Relaxed structures from a DFT study of the reaction O-H* + O-Zr(NMe2)3* → (O)2Zr(NMe2)2* + HNMe2 (later ligand exchange; following O-H* + Zr(NMe2)4 → O-Zr(NMe2)3* + HNMe2; the grafted Zr is bonded to one O and one OH of the surface) on amorphous InGaZnO4 with 6.9 OH per nm²

They can include metastable forms and reference structures, such as a clean host or a free molecule. Learned potentials proposed many of the starting structures, and made any amorphous part.

A slab (C4Ga12H24In12N2O55Zn12Zr), relaxed in r2SCAN+rVV10 with the first 49 atoms held:
122
Lattice="10.829 0 0 0.3179 10.7511 0 0 0 27.5" pbc="T T F"
H 6.159 1.301 6.038
H 9.985 6.903 6
O 6.706 1.677 6.732
H 1.831 8.44 6.737
O 10.09 6.826 6.95
O 8.868 9.608 7.05
H 6.772 5.285 7.134
O 2.513 8.651 7.381
H 3.297 10.146 7.561
Zn 3.717 7.121 7.902
Zn 6.086 3.032 8.03
O 6.423 4.947 7.963
O 2.601 5.678 8.016
In 7.698 0.346 8.124
Zn 0.766 6.134 8.088
Ga 9.493 8.29 8.071
O 3.888 10.652 8.162
O 5.386 7.717 8.442
O 4.489 2.702 9.114
O 0.259 7.92 9.051
O 1.716 3.176 9.243
Zn 1.709 9.127 9.236
Ga 4.83 9.322 9.173
O 7.258 2.042 9.269
In 2.622 1.39 9.402
H 9.552 5.044 9.396
O 10.501 5.272 9.447
O 6.345 10.305 9.376
O 8.415 7.617 9.45
In 3.377 4.463 9.578
In 6.727 6.307 9.645
O 9.246 10.389 9.787
O 0.994 0.127 9.881
O 3.435 8.629 10.243
In 5.629 1.426 10.6
O 8.09 4.944 10.619
O 4.987 5.459 10.582
Ga 10.218 0.599 10.681
O 9.913 2.411 10.734
Zn 8.079 2.971 10.749
In 10.23 7.105 10.838
In 7.68 9.351 10.783
In 0.573 3.853 10.89
O 3.678 0.929 11.12
O 2.184 5.177 11.183
Zn 4.381 7.154 11.381
O 6.287 7.765 11.385
O 6.467 2.804 11.964
Zn 2.419 8.977 11.968
O 0.566 8.507 11.878
O 6.576 0.076 11.96
O 1.546 2.365 12.122
O 10.393 5.529 12.209
Zn 5.665 4.578 12.302
Ga 8.672 4.973 12.437
O 8.772 8.32 12.43
O 9.969 0.346 12.52
Ga 2.898 1.183 12.864
O 3.305 7.31 12.906
Ga 7.129 7.547 13.093
Ga 10.278 9.339 13.082
O 8.904 3.296 13.213
O 7.178 5.715 13.216
In 2.301 5.426 13.276
O 3.06 10.1 13.326
In 10.758 2.175 13.437
In 6.556 1.279 13.574
O 4.256 4.597 13.681
O 4.461 1.637 13.863
O 6.015 8.492 14.211
Zn 4.109 8.608 14.15
O 1.634 1.324 14.456
O 0.96 4.065 14.532
Ga 4.713 3.211 14.77
O 1.263 6.604 14.773
O 10.841 9.622 14.816
O 7.557 0.032 14.916
O 6.593 2.935 15.031
Ga 8.397 3.344 15.016
H 1.802 7.318 15.188
Zn 1.927 10.283 15.203
O 8.403 7.884 15.369
O 9.77 2.132 15.459
Ga 7.122 9.23 15.506
O 9.09 4.921 15.594
Zn 9.293 0.32 15.724
Ga 0.193 5.352 15.738
O 2.886 8.637 15.699
In 1.45 2.544 16.095
Zn 10.296 8.412 16.2
O 3.589 3.094 16.266
Ga 8.492 6.412 16.508
H 3.303 8.493 16.571
H 2.874 6.137 16.734
H 4.613 5.811 16.777
H 3.715 3.788 16.924
O 10.316 6.684 16.946
O 1.365 0.657 17.015
O 6.359 9.326 17.134
O 0.916 4.263 17.19
O 9.894 10.009 17.337
C 3.746 6.07 17.398
H 0.607 0.401 17.557
O 7.165 6.363 17.705
H 9.15 9.936 17.944
H 0.41 4.305 18.006
H 3.547 5.233 18.096
N 3.985 7.303 18.119
Zr 6.012 7.83 18.311
H 1.931 7.774 18.361
C 2.852 7.657 18.954
H 3.04 8.599 19.472
H 2.645 6.886 19.713
H 5.979 10.462 19.894
N 6.431 8.44 20.226
C 6.327 9.805 20.695
H 7.015 6.521 20.847
H 7.298 10.189 21.044
C 6.939 7.54 21.239
H 5.622 9.895 21.534
H 7.942 7.836 21.584
H 6.284 7.51 22.122

A slab (C4Ga12H24In12N2O55Zn12Zr), relaxed in r2SCAN+rVV10 with the first 49 atoms held:
122
Lattice="10.829 0 0 0.3179 10.7511 0 0 0 27.5" pbc="T T F"
H 6.159 1.301 6.038
H 9.985 6.903 6
O 6.706 1.677 6.732
H 1.832 8.44 6.737
O 10.09 6.826 6.95
O 8.868 9.608 7.05
H 6.772 5.285 7.134
O 2.513 8.651 7.381
H 3.297 10.146 7.561
Zn 3.717 7.121 7.902
Zn 6.086 3.032 8.03
O 6.423 4.947 7.963
O 2.601 5.678 8.016
In 7.698 0.346 8.124
Zn 0.766 6.134 8.088
Ga 9.493 8.29 8.071
O 3.888 10.652 8.162
O 5.386 7.717 8.442
O 4.489 2.702 9.114
O 0.259 7.92 9.051
O 1.716 3.176 9.243
Zn 1.709 9.127 9.236
Ga 4.83 9.322 9.173
O 7.258 2.042 9.269
In 2.622 1.39 9.402
H 9.552 5.044 9.396
O 10.501 5.272 9.447
O 8.415 7.617 9.45
O 6.345 10.305 9.376
In 3.377 4.463 9.578
In 6.727 6.307 9.645
O 9.246 10.39 9.787
O 0.994 0.127 9.881
O 3.435 8.628 10.243
In 5.629 1.426 10.6
O 8.09 4.944 10.619
O 4.987 5.459 10.582
Ga 10.218 0.599 10.681
O 9.913 2.411 10.734
Zn 8.079 2.971 10.749
In 10.23 7.105 10.838
In 7.68 9.351 10.783
In 0.573 3.853 10.89
O 3.678 0.929 11.12
O 2.184 5.177 11.183
Zn 4.381 7.154 11.381
O 6.286 7.765 11.385
O 6.467 2.804 11.964
Zn 2.419 8.978 11.968
O 0.574 8.496 11.882
O 6.577 0.074 11.967
O 1.543 2.377 12.146
O 10.404 5.537 12.215
Zn 5.681 4.58 12.277
Ga 8.683 4.971 12.436
O 8.788 8.326 12.433
O 9.984 0.341 12.528
Ga 2.894 1.197 12.869
O 3.292 7.306 12.902
Ga 7.146 7.547 13.08
Ga 10.314 9.337 13.104
O 8.918 3.294 13.2
O 7.187 5.715 13.213
In 2.258 5.444 13.282
O 3.044 10.119 13.309
In 10.773 2.16 13.479
In 6.559 1.277 13.581
O 4.257 4.61 13.632
O 4.46 1.641 13.872
Zn 4.096 8.655 14.091
O 6.008 8.465 14.18
O 1.664 1.32 14.493
O 0.944 4.092 14.543
Ga 4.721 3.228 14.751
O 1.255 6.638 14.832
O 10.892 9.622 14.841
O 7.532 0.051 14.973
O 6.593 2.947 15.007
Ga 8.398 3.347 14.999
H 4.488 5.79 15.08
H 1.863 7.257 15.287
Zn 2.044 10.259 15.297
O 8.389 7.942 15.387
O 9.748 2.131 15.454
Ga 7.069 9.248 15.513
O 9.041 4.95 15.571
Zn 9.309 0.31 15.726
Ga 10.978 5.368 15.767
O 3.182 8.717 15.832
O 4.338 6.015 16.016
In 1.567 2.597 16.102
Zn 10.294 8.408 16.21
O 3.62 3.334 16.255
H 3.648 4.29 16.483
Ga 8.389 6.442 16.474
O 1.465 0.717 17.045
O 10.218 6.683 16.968
Zr 4.612 7.783 16.975
O 6 9.167 16.951
H 6.254 4.461 17.073
O 0.903 4.286 17.186
O 9.953 10.023 17.345
H 0.706 0.473 17.59
N 6.901 6.383 17.666
H 0.458 4.326 18.037
C 6.51 5.002 17.983
H 9.264 9.976 18.012
H 2.545 6.072 18.197
H 7.301 4.448 18.511
H 5.624 5.007 18.629
H 7.526 8.114 18.7
N 3.789 7.644 18.833
C 7.29 7.07 18.913
C 2.684 6.735 19.056
H 1.736 7.272 19.209
H 8.152 6.599 19.407
H 6.449 7.056 19.615
H 4.801 9.26 19.701
H 2.855 6.1 19.939
C 3.99 8.565 19.93
H 3.086 9.158 20.129
H 4.246 8.034 20.86

A slab (C4Ga12H24In12N2O55Zn12Zr), relaxed in r2SCAN+rVV10 with the first 49 atoms held:
122
Lattice="10.829 0 0 0.3179 10.7511 0 0 0 27.5" pbc="T T F"
H 6.159 1.301 6.038
H 9.985 6.903 6
O 6.706 1.677 6.732
H 1.831 8.44 6.737
O 10.09 6.826 6.95
O 8.868 9.608 7.05
H 6.772 5.285 7.134
O 2.513 8.651 7.381
H 3.297 10.146 7.561
Zn 3.717 7.121 7.902
Zn 6.086 3.032 8.03
O 6.423 4.947 7.963
O 2.601 5.678 8.016
In 7.698 0.346 8.124
Zn 0.766 6.134 8.088
Ga 9.493 8.29 8.071
O 3.888 10.652 8.162
O 5.386 7.717 8.442
O 4.489 2.702 9.114
O 0.259 7.92 9.051
O 1.716 3.176 9.243
Zn 1.709 9.127 9.236
Ga 4.83 9.322 9.173
O 7.258 2.042 9.269
In 2.622 1.39 9.402
H 9.552 5.044 9.396
O 10.501 5.272 9.447
O 6.345 10.305 9.376
O 8.415 7.617 9.45
In 3.377 4.463 9.578
In 6.727 6.307 9.645
O 9.246 10.389 9.787
O 0.994 0.127 9.881
O 3.435 8.629 10.243
In 5.629 1.426 10.6
O 8.09 4.944 10.619
O 4.987 5.459 10.582
Ga 10.218 0.599 10.681
O 9.913 2.411 10.734
Zn 8.079 2.971 10.749
In 10.23 7.105 10.838
In 7.68 9.351 10.783
In 0.573 3.853 10.89
O 3.678 0.929 11.12
O 2.184 5.177 11.183
Zn 4.381 7.154 11.381
O 6.287 7.765 11.385
O 6.467 2.804 11.964
Zn 2.419 8.977 11.968
O 0.573 8.496 11.883
O 6.575 0.073 11.968
O 1.543 2.378 12.146
O 10.404 5.536 12.215
Zn 5.68 4.58 12.277
Ga 8.683 4.969 12.437
O 8.788 8.325 12.433
O 9.984 0.341 12.527
Ga 2.895 1.198 12.868
O 3.292 7.307 12.902
Ga 7.146 7.545 13.079
Ga 10.314 9.337 13.104
O 8.919 3.293 13.202
O 7.188 5.714 13.213
In 2.257 5.445 13.282
O 3.044 10.12 13.308
In 10.773 2.16 13.479
In 6.561 1.278 13.581
O 4.258 4.611 13.634
O 4.461 1.642 13.872
Zn 4.099 8.66 14.087
O 6.01 8.46 14.182
O 1.664 1.321 14.493
O 0.946 4.094 14.543
Ga 4.722 3.228 14.751
O 1.252 6.641 14.831
O 10.894 9.623 14.841
O 7.536 0.051 14.969
O 6.595 2.946 15.008
Ga 8.399 3.347 15.001
H 4.485 5.788 15.085
H 1.864 7.255 15.288
Zn 2.045 10.259 15.296
O 8.393 7.942 15.388
O 9.75 2.131 15.456
Ga 7.075 9.248 15.511
O 9.042 4.951 15.571
Zn 9.313 0.31 15.725
Ga 10.979 5.368 15.767
O 3.185 8.72 15.83
O 4.331 6.015 16.02
In 1.571 2.598 16.102
Zn 10.3 8.407 16.21
O 3.622 3.336 16.256
H 3.65 4.293 16.483
Ga 8.391 6.443 16.476
O 6.006 9.168 16.949
O 1.47 0.716 17.044
O 10.221 6.682 16.971
Zr 4.614 7.789 16.972
H 6.256 4.459 17.077
O 0.903 4.286 17.186
O 9.953 10.021 17.345
H 0.715 0.473 17.595
N 6.903 6.382 17.668
H 0.46 4.327 18.036
C 6.512 5.002 17.986
H 9.26 9.972 18.009
H 2.48 6.168 18.124
H 7.305 4.448 18.514
H 5.627 5.007 18.633
H 7.527 8.114 18.7
N 3.78 7.666 18.825
C 7.291 7.071 18.914
C 2.619 6.816 18.996
H 1.694 7.401 19.117
H 8.151 6.601 19.411
H 6.448 7.057 19.614
H 4.852 9.208 19.752
H 2.72 6.164 19.877
C 3.998 8.554 19.945
H 3.123 9.192 20.131
H 4.2 7.994 20.871
